Relaxed surfaces of MgIrB (P6222)

Miller indices refer to the conventional cell with roughly a = 5.3 Å, c = 9.4 Å. A slab's termination, or an adsorbate's site, needn't be the most stable one. Unless it was free, the lattice is the bulk crystal's, which may come from another functional.

A (10-10) slab (18 B, 18 Ir and 18 Mg atoms), relaxed in r2SCAN with the first 18 atoms held:
54
Lattice="5.2731 0 0 0 9.432 0 0 0 27.1472" pbc="T T F"
B 0.504 0 11.727
B 4.769 3.144 11.727
Ir 3.955 1.155 12.197
Ir 1.318 1.989 12.197
Mg 1.318 4.716 12.197
Ir 3.955 5.133 12.197
Ir 1.318 7.443 12.197
Mg 3.955 7.86 12.197
B 2.133 0 12.667
B 3.14 3.144 12.667
B 2.637 6.288 13.54
Mg 0 0 14.48
Mg 2.637 1.572 14.48
Mg 0 3.144 14.48
Ir 2.637 4.299 14.48
Mg 0 6.288 14.48
Ir 2.637 8.278 14.48
B 2.637 6.288 15.421
Mg 4.01 4.8 7.184
Mg 1.263 7.776 7.184
B 3.062 0.024 7.552
B 2.211 3.12 7.552
Ir 1.34 1.11 7.848
Ir 3.933 2.034 7.848
Ir 1.415 5.064 7.754
Ir 3.858 7.512 7.754
B 0.468 3.171 7.919
B 4.805 9.405 7.919
B 0 6.288 8.886
Mg 2.637 6.288 9.844
Ir 5.136 4.334 9.851
Ir 0.137 8.242 9.851
Mg 0 1.572 9.973
Mg 2.646 3.178 10.013
Mg 2.627 9.398 10.013
B 0 6.288 10.809
B 3.159 0.032 16.291
B 2.115 3.112 16.291
Mg 3.901 4.724 16.739
Ir 1.262 5.091 16.694
Ir 4.011 7.485 16.694
Mg 1.372 7.852 16.739
Ir 1.312 1.162 16.892
Ir 3.961 1.982 16.892
B 4.802 0.007 17.265
B 0.471 3.137 17.265
B 0 6.288 17.958
Mg 2.494 3.286 18.915
Mg 2.779 9.29 18.915
Ir 5.1 4.423 19.007
Ir 0.173 8.153 19.007
Mg 2.637 6.288 19.131
Mg 0 1.572 19.338
B 0 6.288 19.758

A (10-10) slab (36 B, 36 Ir and 36 Mg atoms), relaxed in r2SCAN with the first 38 atoms held:
108
Lattice="9.432 0 0 0 10.5462 0 0 0 28.0199" pbc="T T F"
B 6.288 0 11.727
B 6.288 5.273 11.727
B 3.144 0.504 12.599
B 0 4.769 12.599
B 3.144 5.777 12.599
B 0 10.042 12.599
Ir 1.155 1.318 13.07
Ir 5.133 1.318 13.07
Mg 7.86 1.318 13.07
Ir 1.989 3.955 13.07
Mg 4.716 3.955 13.07
Ir 7.443 3.955 13.07
Ir 1.155 6.591 13.07
Ir 5.133 6.591 13.07
Mg 7.86 6.591 13.07
Ir 1.989 9.228 13.07
Mg 4.716 9.228 13.07
Ir 7.443 9.228 13.07
B 3.144 2.133 13.54
B 0 3.14 13.54
B 3.144 7.406 13.54
B 0 8.414 13.54
B 6.288 2.637 14.412
B 6.288 7.91 14.412
Mg 0 0 15.353
Mg 3.144 0 15.353
Mg 6.288 0 15.353
Mg 1.572 2.637 15.353
Ir 4.299 2.637 15.353
Ir 8.278 2.637 15.353
Mg 0 5.273 15.353
Mg 3.144 5.273 15.353
Mg 6.288 5.273 15.353
Mg 1.572 7.91 15.353
Ir 4.299 7.91 15.353
Ir 8.278 7.91 15.353
B 6.288 2.637 16.293
B 6.288 7.91 16.293
B 6.289 7.91 7.563
Mg 4.806 1.245 7.995
Mg 7.768 4.029 7.996
Mg 4.684 6.397 8.094
Mg 7.892 9.422 8.091
B 0.014 2.244 8.408
B 3.129 3.029 8.409
B 0.026 7.46 8.45
Ir 7.495 6.684 8.526
B 3.118 8.36 8.45
Ir 5.08 9.137 8.523
Ir 2.018 1.333 8.707
Ir 7.501 1.476 8.679
Ir 5.073 3.797 8.681
Ir 1.123 3.941 8.708
Ir 2.054 6.613 8.721
Ir 1.091 9.206 8.719
B 9.406 0.521 8.841
B 3.168 4.752 8.843
B 9.427 5.724 8.775
B 3.149 10.097 8.774
B 6.245 0.068 9.759
B 6.33 5.207 9.759
Mg 6.286 7.911 10.719
Mg 1.563 0.007 10.844
Ir 4.326 0.024 10.763
Mg 6.29 2.637 10.762
Ir 8.249 5.244 10.761
Mg 1.58 5.266 10.845
Ir 4.349 5.368 10.755
Ir 8.226 10.455 10.755
Mg 3.193 2.595 10.871
Mg 9.386 2.677 10.871
Mg 3.174 7.868 10.909
Mg 9.399 7.952 10.908
B 9.408 2.096 17.159
B 3.09 3.162 17.152
B 0.055 7.384 17.154
B 3.168 8.45 17.161
Ir 7.421 1.232 17.572
Mg 4.712 1.358 17.606
Mg 7.845 3.911 17.594
Ir 5.087 3.976 17.584
Mg 4.731 6.636 17.594
Ir 7.49 6.574 17.587
Mg 7.864 9.19 17.604
Ir 5.154 9.314 17.572
Ir 1.932 1.322 17.708
Ir 1.213 9.224 17.709
Ir 1.142 3.965 17.756
Ir 2.003 6.582 17.759
B 3.128 4.783 18.138
B 0.016 5.762 18.138
B 9.428 0.457 18.194
B 3.149 10.091 18.195
B 6.288 5.273 18.801
B 6.289 0.005 19.174
Ir 4.293 0.14 19.8
Mg 9.297 2.524 19.786
Mg 3.271 2.769 19.778
Mg 9.305 7.776 19.776
Mg 3.28 8.022 19.788
Ir 8.284 10.405 19.797
Mg 6.292 2.691 19.923
Ir 8.157 5.097 19.864
Ir 4.418 5.447 19.863
Mg 6.284 7.859 19.92
Mg 1.572 -0.001 20.22
Mg 1.573 5.272 20.207
B 6.287 5.272 20.61

A (10-11) slab (36 B, 36 Ir and 36 Mg atoms), relaxed in r2SCAN:
108
Lattice="5.2731 0 0 0 20.9588 0 0 0 26.6507" pbc="T T F"
Mg 2.668 1.54 7.109
Mg 3.901 8.087 7.527
Mg 1.268 18.573 7.536
Ir 1.244 7.682 7.932
Ir 3.906 18.2 7.934
Mg 0.098 2.863 8.039
Mg 2.776 13.14 8.098
B 3.014 20.111 8.22
B 4.902 16.359 8.308
Ir 2.741 3.93 8.402
B 2.305 5.93 8.396
B 0.406 9.568 8.367
Ir 0.163 14.373 8.47
B 4.764 19.998 8.516
B 2.13 9.326 8.844
Ir 1.276 0.084 8.917
Mg 2.423 16.05 8.941
Mg 5.056 5.638 9.071
Ir 3.952 10.435 9.132
Ir 3.916 0.871 9.352
Ir 1.264 11.279 9.353
B 2.117 2.062 9.545
B 4.782 12.453 9.53
Ir 2.887 7.454 10.024
Ir 0.189 17.813 10.001
B 2.701 5.278 10.107
B 0.046 15.691 10.056
B 0.463 1.642 10.312
B 3.124 12.084 10.37
Mg 2.648 18.887 10.462
Mg 3.959 3.262 10.636
Mg 0.041 8.417 10.619
Mg 1.355 13.679 10.648
Ir 1.319 3.653 10.76
Ir 3.996 14.06 10.801
Mg 0.006 20.352 11.168
Mg 2.616 9.883 11.302
Ir 4.014 5.711 11.814
Ir 1.328 16.131 11.813
Mg 1.374 6.118 11.92
Mg 3.964 16.569 11.854
Mg 2.705 0.793 11.978
Mg 0.043 11.275 12.027
B 0.516 18.157 12.141
B 3.169 7.703 12.227
Ir 0.098 1.865 12.467
B 0.032 4.07 12.484
Ir 2.728 12.332 12.513
B 2.665 14.525 12.478
B 2.159 17.771 13
B 4.808 7.3 13.089
Ir 3.971 19.024 13.082
Ir 1.337 8.533 13.214
Mg 2.6 3.67 13.325
Mg 5.249 14.149 13.325
Ir 1.337 19.765 13.437
B 4.808 0.039 13.561
Ir 3.971 9.273 13.569
B 2.159 10.527 13.65
Ir 2.728 15.966 14.138
B 0.032 3.269 14.167
Ir 0.098 5.474 14.184
B 2.665 13.773 14.173
B 3.169 20.595 14.424
B 0.516 10.141 14.51
Mg 0.043 17.023 14.623
Mg 1.374 1.221 14.731
Mg 2.705 6.546 14.673
Ir 4.014 1.628 14.837
Mg 3.964 11.729 14.796
Ir 1.328 12.167 14.837
Mg 2.616 18.415 15.349
Mg 0.006 7.946 15.483
Ir 3.996 14.238 15.85
Ir 1.319 3.686 15.89
Mg 3.959 4.077 16.015
Mg 1.355 14.619 16.003
Mg 0.041 19.881 16.032
Mg 2.648 9.411 16.189
B 0.463 5.697 16.339
B 3.124 16.214 16.28
B 2.701 2.061 16.544
Ir 0.189 10.485 16.65
B 0.046 12.607 16.594
Ir 2.887 20.844 16.627
B 2.117 5.277 17.105
B 4.782 15.845 17.121
Ir 3.916 6.468 17.298
Ir 1.264 17.019 17.298
Ir 3.952 17.863 17.519
Mg 5.056 1.701 17.579
Ir 1.276 7.255 17.734
Mg 2.423 12.248 17.71
B 2.13 18.972 17.807
B 4.764 8.3 18.134
Ir 2.741 3.409 18.248
Ir 0.163 13.925 18.18
B 2.305 1.41 18.254
B 4.902 11.939 18.343
B 0.406 18.73 18.284
B 3.014 8.187 18.431
Mg 0.098 4.476 18.612
Mg 2.776 15.158 18.553
Ir 3.906 10.098 18.717
Ir 1.244 20.616 18.718
Mg 1.268 9.725 19.115
Mg 3.901 20.211 19.124
Mg 2.668 5.799 19.542

A (20-21) slab (30 B, 30 Ir and 30 Mg atoms), relaxed in r2SCAN with the first 32 atoms held:
90
Lattice="5.2731 0 0 2.6366 19.409 0 0 0 25.1445" pbc="T T F"
B 4.769 8.519 10.576
Ir 3.955 10.564 10.587
B 5.273 5.258 10.684
Mg 2.637 1.981 10.859
Ir 5.273 3.103 11.13
Mg 3.955 13.214 11.229
B 5.777 11.575 11.316
Ir 6.591 13.619 11.327
Mg 2.637 5.037 11.598
Ir 3.955 15.864 11.87
B 3.14 17.908 11.881
Mg 6.591 16.269 11.968
Ir 5.273 6.971 12.067
Mg 2.637 8.093 12.338
B 5.273 4.816 12.512
B 4.769 1.555 12.621
Ir 6.591 18.919 12.61
Mg 5.273 9.621 12.708
Ir 1.318 0.322 12.806
B 4.769 17.687 12.795
B 5.273 14.426 12.904
Mg 2.637 11.149 13.078
Ir 5.273 12.271 13.35
Mg 1.318 2.972 13.448
B 3.14 1.333 13.535
Ir 3.955 3.378 13.546
Mg 2.637 14.204 13.818
Ir 1.318 5.622 14.089
B 5.777 7.666 14.1
Mg 3.955 6.028 14.188
Ir 5.273 16.138 14.286
Mg 2.637 17.26 14.557
Mg 3.881 17.313 7.188
Mg 5.511 6.356 7.319
Ir 6.491 16.983 7.673
Ir 2.507 8.05 7.775
B 5.654 18.923 7.758
Mg 5.182 9.104 8.029
Mg 2.648 10.812 8.02
B 2.474 6.024 8.171
B 7.384 18.776 8.204
Ir 1.282 0.474 8.365
Ir 3.876 1.369 8.516
B 2.136 2.516 8.482
B 2.252 15.364 8.501
Mg 3.963 4.064 8.743
Mg 5.361 12.311 8.824
B 0.413 2.468 8.867
Ir 2.729 13.41 8.952
Ir 1.366 4.449 9.061
Mg 5.015 15.248 9.221
B 3.14 8.775 9.613
Ir 3.966 6.657 9.668
Ir 2.851 17.188 9.772
Mg 1.329 7.136 9.873
Mg 5.283 18.263 10.174
B 2.651 15.096 10.303
Ir 6.601 9.801 10.351
B 2.157 11.82 10.38
Mg 5.239 0.421 10.53
B 4.675 10.724 14.813
B 5.18 14.03 14.767
Ir 3.892 8.682 14.922
Mg 5.271 18.825 14.886
B 2.671 4.146 15.126
B 2.11 7.428 15.084
Ir 6.528 9.445 15.079
Mg 5.324 0.985 15.246
Mg 6.429 12.181 15.614
Ir 2.898 2.053 15.654
Ir 3.801 12.607 15.652
B 3.06 10.488 15.763
Mg 5.041 4.006 16.233
Ir 6.835 14.826 16.268
Ir 2.704 5.835 16.47
B 5.809 16.733 16.505
Mg 5.313 6.968 16.624
B 2.279 3.867 16.922
Mg 4.171 15.062 16.897
B 2.274 16.699 16.926
Ir 3.996 17.831 16.9
Ir 6.667 18.733 17.024
B 2.209 0.431 17.216
B 2.476 13.216 17.209
Mg 2.579 8.435 17.435
Mg 5.076 10.362 17.431
Ir 2.436 11.184 17.556
B 0.481 0.278 17.651
Ir 1.292 2.222 17.757
Mg 3.96 1.875 18.235

A (10-12) slab (24 B, 24 Ir and 24 Mg atoms), relaxed in r2SCAN with the first 26 atoms held:
72
Lattice="5.2731 0 0 0 13.1294 0 0 0 27.2336" pbc="T T F"
Ir 1.318 2.1 11.278
B 2.133 8.037 11.325
Mg 2.637 12.211 11.534
Ir 2.637 5.947 11.825
Ir 3.955 9.194 11.791
Ir 0 13.041 12.337
Ir 1.318 9.794 12.371
Mg 0 6.776 12.628
B 4.769 10.95 12.837
Ir 3.955 3.758 12.884
B 0 1.995 13.046
Mg 1.318 4.058 13.175
B 3.14 10.296 13.512
Mg 2.637 1.341 13.721
Mg 2.637 7.905 13.721
B 3.14 5.515 13.93
Mg 1.318 11.752 14.268
B 0 0.686 14.397
B 4.769 4.86 14.606
Ir 3.955 12.052 14.558
Mg 0 9.035 14.815
Ir 0 2.77 15.105
Ir 1.318 6.017 15.071
Ir 2.637 9.864 15.618
Ir 3.955 6.617 15.652
Mg 2.637 3.599 15.908
Mg 2.559 1.122 7.166
Mg 2.752 7.807 7.383
Mg 1.414 4.93 7.552
B 3.129 11.67 7.767
B 5.162 7.247 7.963
B 4.723 11.19 8.033
Ir 4.065 5.516 8.119
Mg 0.011 2.329 8.409
Ir 0.198 9.25 8.46
Ir 1.326 12.226 8.543
Ir 2.661 3.106 9.066
Ir 3.933 13.079 9.082
Mg 2.631 9.895 9.46
B 2.119 0.977 9.585
Ir 1.372 6.945 9.574
B 2.684 5.176 9.731
Mg 4.001 7.281 9.983
B 0.5 0.339 10.226
Mg 0.053 4.54 10.411
Mg 5.228 11.092 10.462
B 0.482 8.719 10.594
Mg 3.946 1.802 11.018
B 2.651 3.862 11.1
Ir 1.496 0.637 16.13
B 2.076 7.736 16.117
B 2.718 11.95 16.341
Mg 4.117 0.882 16.485
B 0.445 7.088 16.766
Mg 0.107 4.673 16.938
Mg 0.197 11.328 16.952
B 0.749 2.239 17.298
Mg 3.764 8.574 17.537
B 2.722 10.615 17.683
Ir 1.14 8.829 17.803
B 2.446 1.637 18.088
Ir 2.865 12.634 18.336
Ir 4.317 2.741 18.443
Ir 1.78 3.591 18.711
Ir 4.85 6.589 18.705
B 3.639 4.71 18.943
Mg 2.129 6.452 19.005
Mg 0.264 0.338 19.135
Ir 4.373 10.523 19.174
B 0.059 4.577 19.262
B 5.075 8.625 19.453
Mg 1.706 10.679 19.884

A (20-21) slab (60 B, 60 Ir and 60 Mg atoms), relaxed in r2SCAN:
180
Lattice="5.2731 0 0 0 38.8179 0 0 0 25.4161" pbc="T T F"
Mg 0.207 6.407 7.231
Mg 4.095 17.423 7.168
Mg 1.22 36.699 7.259
Ir 2.432 8.098 7.7
Ir 1.419 17.073 7.67
B 0.621 19.019 7.771
Ir 3.823 36.383 7.786
B 3.002 38.337 7.787
Mg 2.612 10.867 7.924
Ir 5.075 27.511 7.919
Mg 5.139 9.152 7.996
B 2.437 6.061 8.079
Mg 2.428 28.315 8.062
Mg 5.181 30.234 8.061
B 2.35 18.856 8.2
B 5.167 25.487 8.205
B 4.738 38.204 8.167
Ir 1.258 0.482 8.362
Ir 4.166 19.96 8.4
B 2.116 2.522 8.515
B 2.374 15.399 8.476
B 5.049 21.989 8.544
Mg 1.646 23.64 8.515
B 4.787 34.691 8.543
Ir 3.856 1.38 8.554
Mg 3.922 4.085 8.6
Ir 1.497 20.858 8.561
B 0.389 2.484 8.812
Mg 0.107 12.369 8.76
Ir 1.321 4.482 8.94
Ir 2.781 13.443 8.939
B 3.304 21.96 8.907
Mg 2.636 31.682 8.897
Ir 4.315 23.862 9.138
Ir 0.03 32.782 9.072
Mg 5.149 15.287 9.182
Mg 2.307 34.621 9.274
Ir 3.927 6.687 9.549
B 3.089 8.783 9.546
B 0.388 28.175 9.738
Mg 1.286 7.165 9.819
Ir 3.048 17.194 9.756
Ir 1.168 26.057 9.817
Mg 3.794 26.481 9.845
Ir 0.203 36.528 9.853
Mg 0.206 18.291 10.154
Mg 2.633 37.644 10.167
Ir 1.314 9.845 10.295
B 2.149 11.862 10.321
B 2.77 15.123 10.289
Ir 3.937 10.614 10.372
Ir 3.849 29.207 10.445
B 5.237 34.483 10.39
Mg 5.245 0.396 10.534
B 5.207 5.257 10.535
B 4.701 8.555 10.518
Mg 2.813 19.845 10.547
B 4.684 31.22 10.453
Ir 1.207 29.979 10.578
B 2.56 24.646 10.662
B 2.006 27.929 10.68
Mg 2.683 1.907 10.974
Ir 5.219 3.154 10.993
Mg 0.232 21.384 10.972
Ir 2.776 22.582 11.096
Mg 3.995 13.248 11.216
B 0.52 11.603 11.281
Ir 1.363 13.665 11.32
B 3.056 30.979 11.424
Mg 1.26 32.632 11.351
Mg 2.645 4.987 11.453
Ir 3.904 33.038 11.464
Mg 0.058 24.373 11.625
Ir 4.107 15.879 11.891
Mg 1.469 16.29 11.94
B 3.278 17.881 11.868
B 0.454 37.279 11.9
Ir 5.17 6.973 11.987
Ir 1.281 35.262 12.008
Mg 3.918 35.671 12.023
Ir 2.618 26.372 12.139
Mg 2.543 8.119 12.339
B 5.272 4.807 12.366
Mg 5.215 27.453 12.407
B 2.752 24.215 12.491
B 4.773 1.576 12.628
Mg 5.192 9.638 12.617
Ir 1.47 18.928 12.604
Ir 3.906 38.335 12.607
B 2.321 20.98 12.665
Ir 1.27 0.316 12.809
B 4.957 17.67 12.751
Ir 4.107 19.723 12.812
Mg 2.556 29.013 12.799
B 2.137 37.074 12.788
B 0.115 14.435 12.925
Mg 2.578 11.197 13.009
B 2.635 33.843 13.05
Mg 5.18 30.531 13.077
Ir 5.254 12.279 13.277
Mg 1.282 2.979 13.393
Ir 3.918 3.388 13.408
Ir 2.533 31.678 13.429
B 3.091 1.372 13.516
B 0.642 20.769 13.548
Mg 4.105 22.36 13.476
Ir 1.47 22.772 13.525
Mg 2.695 14.277 13.791
Ir 1.268 5.612 13.952
B 0.42 7.671 13.992
Mg 0.009 33.663 13.963
Mg 3.897 6.019 14.065
Ir 4 24.985 14.096
B 3.156 27.048 14.136
Mg 1.358 25.403 14.2
Ir 0.139 16.068 14.321
Mg 2.869 17.266 14.444
Ir 2.583 35.496 14.423
Mg 0.047 36.744 14.443
B 4.642 10.722 14.736
Ir 3.844 8.672 14.838
B 5.196 14.004 14.754
Mg 0.177 18.805 14.87
B 2.064 30.096 14.898
B 2.571 33.393 14.881
Mg 2.609 38.254 14.882
B 2.6 4.168 15.026
B 2.048 7.431 14.963
Ir 1.212 9.443 14.971
Ir 1.3 28.036 15.044
B 0.134 23.527 15.127
B 4.785 26.788 15.095
Ir 3.95 28.805 15.121
Mg 5.269 1.007 15.249
Mg 2.842 20.359 15.262
Ir 2.839 2.122 15.563
Mg 1.157 12.169 15.571
Ir 3.804 12.593 15.599
Mg 3.923 31.485 15.597
B 3.025 10.476 15.678
Ir 0.412 21.456 15.66
B 0.453 29.867 15.87
Ir 1.291 31.963 15.867
Mg 4.944 4.029 16.143
Mg 2.513 23.363 16.234
Ir 2.667 5.868 16.345
Ir 1.678 14.789 16.278
Mg 5.272 6.968 16.519
B 0.668 16.69 16.509
Ir 0.145 25.207 16.477
Ir 3.957 34.169 16.476
B 3.025 36.166 16.604
Mg 2.744 26.281 16.657
Mg 1.286 34.566 16.816
B 2.15 3.959 16.874
Mg 4.283 15.011 16.901
B 2.413 16.661 16.872
Ir 4.134 17.792 16.855
B 5.01 23.251 16.941
B 4.753 36.128 16.902
Ir 1.219 37.27 16.862
Ir 1.53 18.69 17.016
Ir 3.895 38.169 17.054
B 2.102 0.446 17.249
B 2.53 13.163 17.211
B 4.987 19.794 17.216
B 5.073 32.589 17.337
Mg 2.544 8.416 17.356
Mg 5.064 10.335 17.354
Mg 2.502 29.498 17.42
Ir 2.438 11.14 17.497
Mg 5.248 27.783 17.492
B 0.365 0.314 17.629
Ir 1.187 2.268 17.63
B 3.257 19.631 17.645
Ir 4.055 21.577 17.747
Ir 5.069 30.552 17.716
Mg 3.856 1.952 18.157
Mg 1.458 21.227 18.248
Mg 2.844 32.243 18.185
